Relaxed structures from a DFT study of W substituting for Ni at the Σ5 (310)[001] symmetric tilt grain boundary in CsCl-type NiAl

They can include metastable forms and reference structures, such as a clean host or a free molecule. Learned potentials proposed many of the starting structures, and made any amorphous part.

A periodic cell (Al84Ni83W), relaxed in r2SCAN with the first 24 atoms held:
168
Lattice="8.5913 0 0 0 9.056 0 0 0 26.1439" pbc="T T T"
Ni 0 1.01 0
Ni 2.864 1.01 0
Ni 5.728 1.01 0
Al 1.432 5.395 0
Al 4.296 5.395 0
Al 7.159 5.395 0
Ni 0 7.196 1.179
Ni 2.864 7.196 1.179
Ni 5.728 7.196 1.179
Al 1.432 2.71 1.275
Al 4.296 2.71 1.275
Al 7.159 2.71 1.275
Al 1.432 0.002 1.853
Al 4.296 0.002 1.853
Al 7.159 0.002 1.853
Al 1.432 0.002 24.291
Al 4.296 0.002 24.291
Al 7.159 0.002 24.291
Al 1.432 2.71 24.869
Al 4.296 2.71 24.869
Al 7.159 2.71 24.869
Ni 0 7.196 24.965
Ni 2.864 7.196 24.965
Ni 5.728 7.196 24.965
Ni 0 4.571 1.999
Ni 2.864 4.572 2.001
Ni 5.728 4.573 2.002
Al 1.432 6.337 2.91
Al 4.296 6.338 2.912
Al 7.16 6.337 2.91
Ni 0 1.766 2.959
Ni 2.864 1.768 2.959
Ni 5.727 1.767 2.96
Ni 0.001 8.166 3.735
Ni 2.864 8.168 3.735
Ni 5.73 8.168 3.735
Al 1.431 3.621 3.84
Al 4.296 3.623 3.838
Al 7.162 3.622 3.84
Al 1.432 0.887 4.72
Al 4.296 0.887 4.721
Al 7.161 0.887 4.72
Ni 0.002 5.431 4.717
Ni 2.862 5.433 4.725
Ni 5.732 5.434 4.725
Ni 2.863 2.699 5.649
Ni 5.732 2.698 5.649
Al 1.43 7.253 5.585
Al 4.296 7.255 5.58
Al 7.165 7.253 5.585
Ni 0.002 2.693 5.655
Al 1.428 4.518 6.53
Al 4.297 4.513 6.526
Al 7.167 4.518 6.53
Ni 2.861 9.047 6.504
Ni 5.734 9.047 6.504
Ni 0.002 9.05 6.509
Al 1.438 1.785 7.448
Al 4.298 1.791 7.439
Al 7.157 1.785 7.448
Ni 0.001 6.348 7.409
Ni 2.865 6.335 7.386
Ni 5.73 6.335 7.386
Ni 0.002 3.589 8.345
Ni 2.86 3.599 8.337
Ni 5.735 3.599 8.337
Al 1.436 8.155 8.307
Al 4.298 8.156 8.286
Al 7.161 8.155 8.307
Al 1.427 5.41 9.221
Al 4.298 5.388 9.212
Al 7.169 5.411 9.221
Ni 0.002 0.901 9.266
Ni 2.894 0.896 9.273
Ni 5.701 0.895 9.273
Ni 2.898 7.232 10.037
Ni 5.7 7.233 10.036
Ni 0.004 7.286 10.108
Al 1.441 2.695 10.155
Al 4.299 2.719 10.161
Al 7.156 2.695 10.155
Al 1.519 9.037 11.048
Al 7.079 9.036 11.047
Ni 0.003 4.435 11.077
Ni 2.845 4.478 11.089
Ni 5.753 4.479 11.088
Al 4.299 9.027 11.151
Al 4.3 6.346 11.794
Al 1.437 6.365 11.794
Al 7.161 6.365 11.793
Ni 0.002 1.744 11.883
Ni 2.881 1.826 11.891
Ni 5.717 1.824 11.891
Al 1.414 3.6 13.073
Al 4.3 3.643 13.073
Al 7.185 3.6 13.072
Ni 2.922 8.106 13.072
Ni 5.678 8.107 13.073
W 0.004 8.338 13.072
Ni 0.005 1.745 14.263
Ni 2.882 1.826 14.256
Ni 5.718 1.825 14.256
Al 4.3 6.347 14.353
Al 1.438 6.366 14.352
Al 7.162 6.366 14.352
Al 4.3 9.027 14.995
Ni 0.004 4.435 15.068
Ni 2.847 4.478 15.058
Ni 5.754 4.479 15.057
Al 1.52 9.037 15.098
Al 7.08 9.038 15.098
Al 1.442 2.696 15.992
Al 4.3 2.719 15.986
Al 7.158 2.696 15.992
Ni 0.005 7.286 16.038
Ni 2.898 7.232 16.11
Ni 5.701 7.232 16.11
Ni 0.004 0.902 16.881
Ni 2.896 0.897 16.873
Ni 5.703 0.896 16.872
Al 1.428 5.411 16.925
Al 4.299 5.389 16.934
Al 7.17 5.411 16.925
Ni 0.003 3.591 17.801
Ni 2.862 3.601 17.81
Ni 5.736 3.601 17.81
Al 1.436 8.155 17.838
Al 7.162 8.155 17.838
Al 4.299 8.155 17.859
Al 1.439 1.786 18.697
Al 4.299 1.792 18.707
Al 7.158 1.785 18.697
Ni 0.002 6.347 18.737
Ni 2.865 6.335 18.76
Ni 5.731 6.335 18.759
Al 1.428 4.519 19.615
Al 4.298 4.514 19.619
Al 7.167 4.519 19.615
Ni 2.861 9.047 19.642
Ni 5.734 9.047 19.641
Ni 0.002 9.051 19.636
Ni 0.002 2.694 20.489
Ni 2.864 2.699 20.495
Ni 5.732 2.699 20.494
Al 1.43 7.253 20.559
Al 4.298 7.255 20.564
Al 7.165 7.253 20.559
Al 1.432 0.888 21.425
Al 4.297 0.888 21.423
Al 7.161 0.887 21.424
Ni 0.002 5.431 21.428
Ni 2.862 5.434 21.419
Ni 5.732 5.434 21.419
Al 1.432 3.622 22.305
Al 4.297 3.624 22.306
Al 7.162 3.622 22.305
Ni 0.001 8.168 22.409
Ni 2.863 8.169 22.41
Ni 5.73 8.169 22.409
Ni 0 1.768 23.184
Ni 2.864 1.768 23.184
Ni 5.728 1.768 23.184
Al 1.432 6.338 23.234
Al 4.296 6.338 23.233
Al 7.16 6.337 23.234
Ni 0.001 4.572 24.146
Ni 2.864 4.572 24.143
Ni 5.728 4.572 24.143

A periodic cell (Al84Ni83W), relaxed in r2SCAN with the first 24 atoms held:
168
Lattice="8.5913 0 0 0 9.056 0 0 0 26.1439" pbc="T T T"
Ni 0 1.01 0
Ni 2.864 1.01 0
Ni 5.728 1.01 0
Al 1.432 5.395 0
Al 4.296 5.395 0
Al 7.159 5.395 0
Ni 0 7.196 1.179
Ni 2.864 7.196 1.179
Ni 5.728 7.196 1.179
Al 1.432 2.71 1.275
Al 4.296 2.71 1.275
Al 7.159 2.71 1.275
Al 1.432 0.002 1.853
Al 4.296 0.002 1.853
Al 7.159 0.002 1.853
Al 1.432 0.002 24.291
Al 4.296 0.002 24.291
Al 7.159 0.002 24.291
Al 1.432 2.71 24.869
Al 4.296 2.71 24.869
Al 7.159 2.71 24.869
Ni 0 7.196 24.965
Ni 2.864 7.196 24.965
Ni 5.728 7.196 24.965
Ni 0 4.561 2.003
Ni 2.864 4.56 2.005
Ni 5.728 4.561 2.005
Al 1.432 6.318 2.906
Al 4.296 6.318 2.906
Al 7.16 6.319 2.907
Ni 0 1.749 2.956
Ni 5.729 1.75 2.958
Ni 2.863 1.751 2.959
Ni 0.001 8.142 3.73
Ni 2.864 8.143 3.73
Ni 5.729 8.143 3.73
Al 1.433 3.591 3.84
Al 4.297 3.591 3.843
Al 7.161 3.592 3.84
Al 1.431 0.849 4.715
Al 7.163 0.849 4.716
Al 4.296 0.851 4.714
Ni 0.002 5.392 4.719
Ni 2.865 5.394 4.72
Ni 5.73 5.394 4.72
Al 1.432 7.209 5.571
Al 4.297 7.208 5.569
Al 7.163 7.209 5.572
Ni 0.002 2.644 5.652
Ni 2.861 2.642 5.653
Ni 5.734 2.642 5.653
Al 4.298 4.448 6.527
Al 1.434 4.452 6.524
Al 7.161 4.452 6.524
Ni 0.002 8.992 6.505
Ni 2.866 8.991 6.491
Ni 5.73 8.991 6.492
Al 1.432 1.711 7.447
Al 4.298 1.721 7.434
Al 7.165 1.711 7.448
Ni 0.002 6.27 7.369
Ni 2.864 6.271 7.363
Ni 5.732 6.272 7.362
Ni 0.002 3.514 8.337
Ni 2.857 3.504 8.349
Al 1.436 8.071 8.288
Al 4.299 8.075 8.275
Al 7.162 8.072 8.289
Ni 5.741 3.503 8.351
Al 1.437 5.321 9.195
Al 4.3 5.326 9.181
Al 7.16 5.321 9.195
Ni 0.004 0.785 9.278
Ni 2.884 0.799 9.26
Ni 5.712 0.799 9.261
Ni 0.004 7.129 10.046
Ni 2.889 7.17 10.034
Ni 5.711 7.171 10.035
Al 4.3 2.611 10.148
Al 1.427 2.59 10.163
Al 7.172 2.588 10.168
Ni 2.884 4.395 11.036
Ni 5.716 4.395 11.037
Ni 0.003 4.338 11.07
Al 1.49 8.891 11.067
Al 7.111 8.894 11.071
Al 4.299 8.959 11.14
Al 1.454 6.24 11.765
Al 7.146 6.241 11.766
Al 4.3 6.271 11.773
Ni 2.866 1.742 11.896
Ni 5.729 1.741 11.898
W 0.01 1.595 12.269
Ni 0.005 7.951 12.887
Ni 2.867 8.054 13.028
Ni 5.731 8.052 13.028
Al 4.3 3.628 13.071
Al 1.476 3.731 13.104
Al 7.125 3.728 13.103
Ni 2.818 1.977 14.28
Ni 5.78 1.978 14.281
Al 1.41 6.411 14.319
Al 4.3 6.433 14.318
Al 7.191 6.411 14.319
Ni 0.002 2.139 14.51
Al 1.383 0.101 14.807
Al 4.299 0.107 14.839
Al 7.215 0.101 14.806
Ni 2.879 4.596 15.09
Ni 5.721 4.597 15.09
Ni 0.004 4.578 15.186
Al 4.299 2.796 15.994
Ni 0.004 7.381 16.027
Ni 2.846 7.395 15.967
Ni 5.753 7.395 15.966
Al 1.52 2.838 16.106
Al 7.078 2.84 16.107
Ni 2.865 0.922 16.774
Ni 5.732 0.922 16.774
Ni 0.003 0.97 16.835
Al 1.451 5.539 16.938
Al 4.299 5.547 16.915
Al 7.146 5.539 16.939
Ni 0.004 3.698 17.825
Al 1.437 8.233 17.796
Al 4.299 8.221 17.776
Al 7.16 8.233 17.796
Ni 2.909 3.728 17.85
Ni 5.687 3.727 17.851
Al 4.298 1.839 18.647
Al 1.449 1.851 18.673
Al 7.147 1.851 18.673
Ni 0.003 6.422 18.75
Ni 2.873 6.432 18.757
Ni 5.723 6.431 18.758
Ni 2.873 0.045 19.592
Ni 5.722 0.045 19.591
Ni 0.002 0.059 19.591
Al 1.437 4.591 19.624
Al 4.297 4.606 19.649
Al 7.158 4.592 19.624
Ni 0.002 2.748 20.463
Ni 2.874 2.743 20.471
Ni 5.721 2.743 20.47
Al 1.433 7.316 20.554
Al 4.297 7.316 20.562
Al 7.161 7.316 20.554
Al 1.435 0.928 21.398
Al 4.297 0.924 21.401
Al 7.158 0.928 21.398
Ni 0.001 5.482 21.422
Ni 2.861 5.486 21.44
Ni 5.732 5.486 21.44
Al 1.432 3.648 22.296
Al 4.296 3.649 22.302
Al 7.161 3.648 22.296
Ni 0 8.204 22.404
Ni 2.863 8.199 22.411
Ni 5.729 8.199 22.411
Ni 0 1.784 23.174
Ni 2.863 1.784 23.172
Ni 5.729 1.784 23.172
Al 1.429 6.361 23.234
Al 4.296 6.361 23.236
Al 7.163 6.36 23.234
Ni 0 4.579 24.14
Ni 2.863 4.582 24.141
Ni 5.728 4.582 24.141

A periodic cell (Al84Ni83W), relaxed in r2SCAN with the first 24 atoms held:
168
Lattice="8.5913 0 0 0 9.056 0 0 0 26.1439" pbc="T T T"
Ni 0 1.01 0
Ni 2.864 1.01 0
Ni 5.728 1.01 0
Al 1.432 5.395 0
Al 4.296 5.395 0
Al 7.159 5.395 0
Ni 0 7.196 1.179
Ni 2.864 7.196 1.179
Ni 5.728 7.196 1.179
Al 1.432 2.71 1.275
Al 4.296 2.71 1.275
Al 7.159 2.71 1.275
Al 1.432 0.002 1.853
Al 4.296 0.002 1.853
Al 7.159 0.002 1.853
Al 1.432 0.002 24.291
Al 4.296 0.002 24.291
Al 7.159 0.002 24.291
Al 1.432 2.71 24.869
Al 4.296 2.71 24.869
Al 7.159 2.71 24.869
Ni 0 7.196 24.965
Ni 2.864 7.196 24.965
Ni 5.728 7.196 24.965
Ni 0 4.575 2.006
Ni 2.864 4.574 2.007
Ni 5.728 4.574 2.008
Al 1.434 6.345 2.914
Al 4.296 6.345 2.918
Al 7.158 6.345 2.915
Ni 0 1.772 2.957
Ni 2.864 1.778 2.963
Ni 5.727 1.778 2.964
Ni 0.001 8.18 3.738
Ni 2.865 8.183 3.736
Ni 5.729 8.183 3.735
Al 1.43 3.632 3.849
Al 4.296 3.633 3.849
Al 7.163 3.632 3.849
Al 1.428 0.91 4.726
Al 4.296 0.905 4.73
Al 7.165 0.91 4.726
Ni 2.861 5.449 4.734
Ni 5.732 5.449 4.734
Ni 0.002 5.452 4.725
Al 1.434 7.276 5.587
Al 4.297 7.278 5.591
Al 7.159 7.276 5.587
Ni 0.001 2.721 5.685
Ni 2.86 2.715 5.668
Ni 5.734 2.716 5.669
Ni 0.001 0.014 6.512
Ni 2.846 0.025 6.506
Ni 5.748 0.026 6.506
Al 1.427 4.542 6.546
Al 4.297 4.545 6.533
Al 7.168 4.542 6.547
Ni 0.001 6.379 7.396
Ni 2.855 6.365 7.408
Ni 5.739 6.364 7.408
Al 1.425 1.811 7.483
Al 4.297 1.809 7.458
Al 7.17 1.812 7.483
Ni 2.87 3.626 8.334
Ni 5.724 3.626 8.334
Al 1.428 8.192 8.318
Al 4.299 8.215 8.258
Al 7.168 8.192 8.318
Ni 0.003 3.648 8.392
Al 4.298 5.452 9.227
Ni 0.003 0.874 9.341
Ni 2.873 0.923 9.324
Ni 5.722 0.924 9.324
Al 1.45 5.466 9.254
Al 7.146 5.465 9.255
Ni 2.931 7.375 10.027
Ni 5.667 7.376 10.028
Al 4.298 2.734 10.144
Ni 0.003 7.334 10.123
Al 1.446 2.72 10.177
Al 7.151 2.72 10.177
Ni 2.931 4.484 11.119
Ni 5.666 4.483 11.12
Al 4.299 0.025 11.224
Al 1.455 0.05 11.212
Al 7.142 0.051 11.211
W 0.004 4.584 11.321
Al 4.299 6.406 11.785
Al 1.582 6.509 11.769
Al 7.015 6.509 11.77
Ni 0.003 1.836 11.949
Ni 2.905 1.867 11.904
Ni 5.692 1.867 11.905
Al 4.3 3.641 13.139
Ni 0.003 8.089 13.069
Ni 2.881 8.074 13.122
Ni 5.716 8.076 13.122
Al 1.517 3.551 13.2
Al 7.082 3.552 13.2
Ni 0.004 1.775 14.288
Ni 2.887 1.775 14.282
Ni 5.713 1.775 14.283
Al 1.442 6.291 14.312
Al 4.3 6.3 14.341
Al 7.158 6.291 14.313
Al 1.435 8.997 14.972
Al 4.299 8.99 15.004
Al 7.164 8.996 14.972
Ni 0.004 4.465 15.056
Ni 2.88 4.453 15.141
Ni 5.719 4.454 15.141
Al 1.433 2.672 16.003
Al 4.299 2.663 16.02
Al 7.166 2.673 16.004
Ni 0.004 7.222 16.022
Ni 2.862 7.221 16.057
Ni 5.737 7.221 16.057
Ni 0.004 0.837 16.838
Ni 2.86 0.838 16.844
Ni 5.738 0.838 16.844
Al 1.426 5.39 16.933
Al 7.172 5.39 16.933
Al 4.299 5.399 16.956
Ni 0.003 3.575 17.825
Ni 2.86 3.581 17.815
Ni 5.737 3.582 17.815
Al 1.427 8.117 17.818
Al 4.299 8.123 17.823
Al 7.17 8.117 17.818
Al 1.431 1.756 18.681
Al 4.298 1.756 18.681
Al 7.165 1.756 18.681
Ni 0.002 6.316 18.759
Ni 2.863 6.325 18.764
Ni 5.734 6.326 18.764
Al 1.433 4.5 19.623
Al 4.298 4.501 19.621
Al 7.163 4.5 19.623
Ni 0.002 9.023 19.619
Ni 2.862 9.023 19.612
Ni 5.733 9.024 19.612
Ni 0.002 2.674 20.487
Ni 2.863 2.677 20.473
Ni 5.731 2.676 20.473
Al 1.432 7.243 20.562
Al 4.297 7.246 20.562
Al 7.163 7.243 20.562
Al 1.435 0.872 21.413
Al 4.296 0.873 21.408
Al 7.159 0.872 21.412
Ni 0.001 5.423 21.427
Ni 2.866 5.426 21.426
Ni 5.728 5.426 21.426
Al 1.435 3.61 22.299
Al 4.297 3.608 22.296
Al 7.159 3.61 22.299
Ni 0.001 8.162 22.41
Ni 2.865 8.162 22.41
Ni 5.727 8.162 22.41
Ni 0 1.762 23.175
Ni 2.865 1.76 23.177
Ni 5.726 1.76 23.177
Al 1.433 6.333 23.235
Al 4.296 6.333 23.235
Al 7.16 6.333 23.234
Ni 0 4.567 24.138
Ni 2.865 4.567 24.139
Ni 5.728 4.567 24.139

A periodic cell (Al84Ni83W), relaxed in r2SCAN with the first 24 atoms held:
168
Lattice="8.5913 0 0 0 9.056 0 0 0 26.1439" pbc="T T T"
Ni 0 1.01 0
Ni 2.864 1.01 0
Ni 5.728 1.01 0
Al 1.432 5.395 0
Al 4.296 5.395 0
Al 7.159 5.395 0
Ni 0 7.196 1.179
Ni 2.864 7.196 1.179
Ni 5.728 7.196 1.179
Al 1.432 2.71 1.275
Al 4.296 2.71 1.275
Al 7.159 2.71 1.275
Al 1.432 0.002 1.853
Al 4.296 0.002 1.853
Al 7.159 0.002 1.853
Al 1.432 0.002 24.291
Al 4.296 0.002 24.291
Al 7.159 0.002 24.291
Al 1.432 2.71 24.869
Al 4.296 2.71 24.869
Al 7.159 2.71 24.869
Ni 0 7.196 24.965
Ni 2.864 7.196 24.965
Ni 5.728 7.196 24.965
Ni 0 4.57 2.01
Ni 2.864 4.571 2.008
Ni 5.729 4.572 2.008
Al 1.43 6.342 2.912
Al 4.296 6.343 2.906
Al 7.162 6.342 2.912
Ni 0 1.775 2.963
Ni 2.863 1.775 2.956
Ni 5.729 1.774 2.956
Ni 0.001 8.183 3.73
Ni 2.862 8.179 3.725
Ni 5.732 8.179 3.726
Al 4.297 3.622 3.845
Al 1.432 3.627 3.85
Al 7.161 3.627 3.851
Al 1.437 0.903 4.721
Al 4.296 0.906 4.717
Al 7.156 0.902 4.721
Ni 2.87 5.441 4.715
Ni 5.724 5.443 4.715
Ni 0.001 5.45 4.745
Al 1.437 7.274 5.574
Al 4.296 7.278 5.559
Al 7.157 7.274 5.575
Ni 0.002 2.696 5.669
Ni 2.864 2.702 5.672
Ni 5.731 2.701 5.673
Ni 0.002 0.03 6.493
Ni 2.878 0.016 6.5
Ni 5.715 0.014 6.501
Al 1.433 4.532 6.532
Al 4.297 4.518 6.52
Al 7.162 4.532 6.532
Ni 0.003 6.371 7.388
Ni 2.897 6.354 7.356
Ni 5.695 6.356 7.355
Al 1.444 1.801 7.48
Al 4.298 1.795 7.491
Al 7.151 1.8 7.48
Ni 0.002 3.595 8.341
Ni 2.87 3.644 8.344
Ni 5.725 3.646 8.343
Al 1.492 8.189 8.252
Al 4.298 8.188 8.317
Al 7.104 8.188 8.252
Al 1.463 5.446 9.225
Al 7.133 5.447 9.225
Al 4.298 5.465 9.23
Ni 0.001 0.93 9.351
Ni 2.851 0.882 9.385
Ni 5.746 0.881 9.386
Al 4.298 2.723 10.124
Ni 2.918 7.346 10.13
Ni 5.68 7.345 10.13
Al 1.446 2.76 10.154
Al 7.15 2.76 10.153
W 0.003 7.399 10.156
Ni 0.003 4.536 11.078
Ni 2.909 4.485 11.089
Ni 5.688 4.486 11.089
Al 4.298 0.038 11.322
Al 1.478 0.09 11.429
Al 7.119 0.089 11.429
Al 4.299 6.364 11.84
Ni 2.891 1.947 11.895
Ni 5.705 1.947 11.895
Ni 0.001 2.012 11.891
Al 1.522 6.334 11.867
Al 7.076 6.334 11.868
Al 1.446 3.663 13.11
Al 4.3 3.661 13.127
Al 7.153 3.663 13.111
Ni 0.004 7.958 13.146
Ni 2.909 8.016 13.207
Ni 5.688 8.016 13.207
Ni 0.004 1.789 14.254
Ni 2.866 1.778 14.256
Ni 5.733 1.777 14.255
Al 1.453 6.285 14.405
Al 4.3 6.279 14.402
Al 7.147 6.285 14.405
Al 1.429 8.999 14.987
Al 4.299 9.007 15.029
Al 7.169 8.998 14.986
Ni 0.004 4.432 15.103
Ni 2.875 4.417 15.133
Ni 5.723 4.416 15.134
Al 4.299 2.646 16.006
Al 1.43 2.656 15.998
Al 7.168 2.656 15.997
Ni 0.004 7.238 16.06
Ni 2.873 7.237 16.097
Ni 5.726 7.237 16.096
Ni 0.003 0.841 16.847
Ni 2.856 0.843 16.854
Ni 5.742 0.842 16.854
Al 1.432 5.385 16.96
Al 4.299 5.382 16.968
Al 7.165 5.385 16.959
Ni 0.003 3.567 17.818
Ni 2.862 3.561 17.814
Ni 5.735 3.561 17.814
Al 1.428 8.121 17.843
Al 7.169 8.121 17.843
Al 4.299 8.128 17.852
Al 1.43 1.752 18.692
Al 4.298 1.752 18.689
Al 7.166 1.752 18.692
Ni 0.002 6.315 18.786
Ni 2.863 6.322 18.779
Ni 5.733 6.322 18.779
Al 1.434 4.492 19.626
Al 4.298 4.492 19.623
Al 7.161 4.492 19.626
Ni 0.002 9.022 19.641
Ni 2.863 9.026 19.639
Ni 5.732 9.026 19.639
Ni 0.002 2.672 20.488
Ni 2.865 2.671 20.483
Ni 5.729 2.671 20.482
Al 1.433 7.24 20.574
Al 4.297 7.241 20.573
Al 7.161 7.24 20.574
Al 1.433 0.873 21.425
Al 4.296 0.873 21.423
Al 7.16 0.873 21.424
Ni 0.001 5.417 21.433
Ni 2.865 5.419 21.428
Ni 5.729 5.42 21.428
Al 1.434 3.608 22.303
Al 4.296 3.607 22.301
Al 7.159 3.608 22.303
Ni 0.001 8.16 22.415
Ni 2.865 8.16 22.416
Ni 5.728 8.16 22.416
Ni 0 1.762 23.183
Ni 2.864 1.761 23.184
Ni 5.727 1.761 23.183
Al 1.433 6.33 23.239
Al 4.296 6.33 23.238
Al 7.159 6.33 23.238
Ni 0 4.568 24.14
Ni 2.865 4.566 24.141
Ni 5.727 4.566 24.14

A slab (Al84Ni83W, net moment 1.6 μB), relaxed in r2SCAN with the first 24 atoms held:
168
Lattice="8.5913 0 0 0 9.056 0 0 0 38.56" pbc="T T F"
Al 1.433 8.987 15.665
Al 4.297 8.987 15.665
Al 7.16 8.987 15.665
Al 1.433 2.622 16.239
Al 4.297 2.622 16.239
Al 7.16 2.622 16.239
Ni 0.001 7.125 16.329
Ni 2.865 7.125 16.329
Ni 5.728 7.125 16.329
Ni 0.001 0.925 17.533
Ni 2.865 0.925 17.533
Ni 5.728 0.925 17.533
Al 1.433 5.325 17.505
Al 4.297 5.325 17.505
Al 7.16 5.325 17.505
Ni 0.001 7.131 18.692
Ni 2.865 7.131 18.692
Ni 5.728 7.131 18.692
Al 1.433 2.632 18.786
Al 4.297 2.632 18.786
Al 7.16 2.632 18.786
Al 1.433 8.985 19.389
Al 4.297 8.985 19.389
Al 7.16 8.985 19.389
Al 1.558 8.764 6.412
Al 4.298 8.814 6.425
Al 7.038 8.763 6.412
Ni 0.001 4.645 6.612
Ni 2.913 4.636 6.608
Ni 5.682 4.637 6.609
Al 1.515 2.803 7.163
Al 4.298 2.757 7.2
Al 7.08 2.802 7.162
Ni 0.002 7.105 7.342
Ni 2.916 7.09 7.363
Ni 5.679 7.091 7.364
W 0.002 0.907 8.009
Ni 2.95 0.891 8.132
Ni 5.645 0.89 8.132
Al 1.445 5.375 8.318
Al 7.149 5.375 8.318
Al 4.298 5.363 8.371
Al 1.463 8.061 9.121
Al 7.132 8.061 9.122
Ni 0.001 3.544 9.193
Ni 2.888 3.52 9.217
Ni 5.708 3.519 9.216
Al 4.298 8.077 9.156
Al 1.463 1.713 10.03
Al 4.297 1.695 10.041
Al 7.133 1.712 10.03
Ni 0.002 6.241 10.132
Ni 2.857 6.294 10.145
Ni 5.738 6.295 10.146
Ni 0.003 8.966 10.908
Al 1.44 4.439 10.987
Al 4.298 4.448 11.003
Al 7.155 4.439 10.987
Ni 2.876 8.944 11.008
Ni 5.718 8.945 11.009
Ni 2.861 2.599 11.847
Ni 5.734 2.598 11.847
Ni 0.002 2.622 11.861
Al 1.42 7.183 11.926
Al 4.297 7.17 11.939
Al 7.175 7.183 11.926
Al 1.422 0.803 12.764
Al 4.297 0.806 12.785
Al 7.172 0.803 12.763
Ni 0.001 5.35 12.8
Ni 2.857 5.361 12.799
Ni 5.738 5.36 12.798
Al 1.437 3.542 13.67
Al 4.297 3.543 13.666
Al 7.158 3.542 13.669
Ni 0.001 8.101 13.77
Ni 2.861 8.097 13.772
Ni 5.734 8.097 13.772
Ni 0.001 1.693 14.537
Ni 2.859 1.691 14.529
Ni 5.735 1.691 14.529
Al 1.431 6.262 14.604
Al 4.297 6.261 14.604
Al 7.163 6.262 14.604
Ni 0.001 4.485 15.506
Ni 2.865 4.49 15.509
Ni 5.729 4.49 15.508
Ni 0.001 4.507 19.499
Ni 2.866 4.506 19.5
Ni 5.729 4.507 19.5
Al 1.433 6.271 20.427
Al 4.297 6.271 20.427
Al 7.161 6.271 20.427
Ni 0.001 1.698 20.487
Ni 2.865 1.699 20.488
Ni 5.728 1.699 20.488
Al 1.433 3.563 21.345
Al 4.297 3.563 21.346
Al 7.161 3.563 21.345
Ni 0.002 8.091 21.276
Ni 2.866 8.091 21.275
Ni 5.729 8.091 21.275
Ni 0.002 5.372 22.234
Ni 2.866 5.371 22.235
Ni 5.729 5.371 22.235
Al 1.433 0.814 22.254
Al 4.297 0.814 22.255
Al 7.161 0.814 22.254
Ni 0.002 2.645 23.15
Ni 2.866 2.644 23.149
Ni 5.73 2.645 23.149
Al 1.434 7.181 23.131
Al 4.298 7.181 23.131
Al 7.162 7.181 23.131
Al 1.434 4.464 24.048
Al 4.298 4.463 24.049
Al 7.162 4.464 24.048
Ni 0.003 8.976 24.059
Ni 2.866 8.975 24.059
Ni 5.73 8.975 24.059
Al 1.435 1.743 24.945
Al 4.299 1.743 24.945
Al 7.162 1.743 24.945
Ni 0.003 6.265 24.962
Ni 2.866 6.265 24.961
Ni 5.73 6.265 24.961
Ni 0.003 3.556 25.851
Ni 2.867 3.557 25.851
Ni 5.731 3.557 25.851
Al 1.435 8.072 25.861
Al 4.299 8.072 25.861
Al 7.163 8.072 25.861
Ni 0.003 0.859 26.746
Ni 2.867 0.859 26.746
Ni 5.731 0.859 26.746
Al 1.435 5.348 26.796
Al 4.299 5.348 26.796
Al 7.163 5.348 26.796
Al 1.436 2.677 27.666
Al 4.3 2.677 27.666
Al 7.163 2.677 27.666
Ni 0.004 7.143 27.661
Ni 2.867 7.143 27.661
Ni 5.731 7.143 27.661
Al 1.436 8.983 28.52
Al 4.299 8.983 28.52
Al 7.163 8.983 28.52
Ni 0.004 4.467 28.676
Ni 2.868 4.467 28.676
Ni 5.731 4.467 28.676
Ni 0.004 1.724 29.398
Ni 2.867 1.724 29.398
Ni 5.731 1.724 29.398
Al 1.436 6.289 29.569
Al 4.3 6.289 29.569
Al 7.163 6.289 29.569
Ni 0.004 8.129 30.23
Ni 2.867 8.129 30.23
Ni 5.731 8.129 30.23
Al 1.436 3.507 30.442
Al 4.3 3.507 30.442
Al 7.163 3.507 30.442
Al 1.436 0.707 31.291
Al 4.3 0.707 31.291
Al 7.164 0.707 31.291
Ni 0.004 2.458 32.029
Ni 2.868 2.457 32.028
Ni 5.731 2.457 32.028
